Relaxed structures: TaNb2

In TaNb2, every Nb atom was replaced by Ti, V, Mo or W. Each began in the structure of TaNb2, and the atoms and the lattice relaxed within its symmetry.

TaNb2 (Cmmm), relaxed in PBEsol (ABINIT):
{"group": "Cmmm", "cell": {"a": 4.637, "b": 13.892, "c": 3.276}, "sites": [["Nb", "2a", 0, 0, 0], ["Nb", "2c", 0, 0.5, 0.5], ["Nb", "4j", 0, 0.1649, 0.5], ["Ta", "4i", 0, 0.3314, 0]]}

TaTi2 (Cmmm), unstable to distortion according to a learned potential, relaxed in PBEsol (ABINIT):
{"group": "Cmmm", "cell": {"a": 4.57, "b": 13.553, "c": 3.258}, "sites": [["Ta", "4i", 0, 0.3348, 0], ["Ti", "2a", 0, 0, 0], ["Ti", "2c", 0, 0.5, 0.5], ["Ti", "4j", 0, 0.1695, 0.5]]}

TaV2 (Cmmm), relaxed in r2SCAN (VASP):
{"group": "Cmmm", "cell": {"a": 4.4, "b": 13.122, "c": 3.115}, "sites": [["Ta", "4i", 0, 0.3339, 0], ["V", "2a", 0, 0, 0], ["V", "2c", 0, 0.5, 0.5], ["V", "4j", 0, 0.1553, 0.5]]}

TaV2 (Cmmm), relaxed in PBEsol (ABINIT):
{"group": "Cmmm", "cell": {"a": 4.363, "b": 13.043, "c": 3.089}, "sites": [["Ta", "4i", 0, 0.3342, 0], ["V", "2a", 0, 0, 0], ["V", "2c", 0, 0.5, 0.5], ["V", "4j", 0, 0.1566, 0.5]]}

TaMo2 (Cmmm), relaxed in r2SCAN (VASP):
{"group": "Cmmm", "cell": {"a": 4.534, "b": 13.556, "c": 3.194}, "sites": [["Mo", "2a", 0, 0, 0], ["Mo", "2c", 0, 0.5, 0.5], ["Mo", "4j", 0, 0.1636, 0.5], ["Ta", "4i", 0, 0.3333, 0]]}

TaMo2 (Cmmm), relaxed in PBEsol (ABINIT):
{"group": "Cmmm", "cell": {"a": 4.501, "b": 13.463, "c": 3.172}, "sites": [["Mo", "2a", 0, 0, 0], ["Mo", "2c", 0, 0.5, 0.5], ["Mo", "4j", 0, 0.1639, 0.5], ["Ta", "4i", 0, 0.3334, 0]]}

TaW2 (Cmmm), relaxed in r2SCAN (VASP):
{"group": "Cmmm", "cell": {"a": 4.538, "b": 13.612, "c": 3.211}, "sites": [["Ta", "4i", 0, 0.3335, 0], ["W", "2a", 0, 0, 0], ["W", "2c", 0, 0.5, 0.5], ["W", "4j", 0, 0.1641, 0.5]]}

TaW2 (Cmmm), relaxed in PBEsol (ABINIT):
{"group": "Cmmm", "cell": {"a": 4.515, "b": 13.532, "c": 3.191}, "sites": [["Ta", "4i", 0, 0.3335, 0], ["W", "2a", 0, 0, 0], ["W", "2c", 0, 0.5, 0.5], ["W", "4j", 0, 0.1643, 0.5]]}

TaMo2 (Cmmm), held on the lattice of TaNb2, relaxed in r2SCAN (VASP):
{"group": "Cmmm", "cell": {"a": 4.673, "b": 14.013, "c": 3.307}, "sites": [["Mo", "2a", 0, 0, 0], ["Mo", "2c", 0, 0.5, 0.5], ["Mo", "4j", 0, 0.1632, 0.5], ["Ta", "4i", 0, 0.3334, 0]]}

TaMo2 (Cmmm), held on the lattice of TaNb2, relaxed in PBEsol (ABINIT):
{"group": "Cmmm", "cell": {"a": 4.637, "b": 13.891, "c": 3.276}, "sites": [["Mo", "2a", 0, 0, 0], ["Mo", "2c", 0, 0.5, 0.5], ["Mo", "4j", 0, 0.1635, 0.5], ["Ta", "4i", 0, 0.3335, 0]]}
